Relaxed crystal structures

TlNO2 (P3121), relaxed in HSE06:
{"group": "P3_121", "cell": {"a": 5.7, "c": 7.514}, "sites": [["Tl", "3a", 0.3053, 0, "1/3"], ["N", "3b", 0.3102, 0, "5/6"], ["O", "6c", 0.119, 0.4865, 0.0511]]}

Sr(NO2)2 (P-1), relaxed in HSE06:
{"group": "P-1", "cell": {"a": 4.458, "b": 4.464, "c": 6.415, "alpha": 104.43, "beta": 97.36, "gamma": 93.33}, "sites": [["Sr", "1a", 0, 0, 0], ["N", "2i", 0.5151, 0.3524, 0.7696], ["O", "2i", 0.2068, 0.5695, 0.2021], ["O", "2i", 0.4525, 0.0899, 0.7965]]}

Sr(NO2)2 (Cm), relaxed in HSE06:
{"group": "Cm", "cell": {"a": 5.973, "b": 7.084, "c": 5.685, "beta": 105.12}, "sites": [["Sr", "2a", 0, 0, 0], ["N", "2a", 0.0883, 0, 0.4948], ["N", "2a", 0.4915, 0, 0.0738], ["O", "4b", 0.0863, 0.1484, 0.61], ["O", "4b", 0.603, 0.1469, 0.0687]]}

Sr(NO2)2 (P1), relaxed in r2SCAN:
{"group": "P1", "cell": {"a": 4.277, "b": 4.8, "c": 5.736, "alpha": 90.74, "beta": 114.23, "gamma": 98.53}, "sites": [["Sr", "1a", 0, 0, 0], ["N", "1a", 0.1604, 0.0871, 0.5173], ["N", "1a", 0.5307, 0.4769, 0.0984], ["O", "1a", -0.0392, 0.215, 0.567], ["O", "1a", 0.3403, 0.9485, 0.6966], ["O", "1a", 0.5171, 0.7224, 0.1636], ["O", "1a", 0.7786, 0.4608, 0.0367]]}
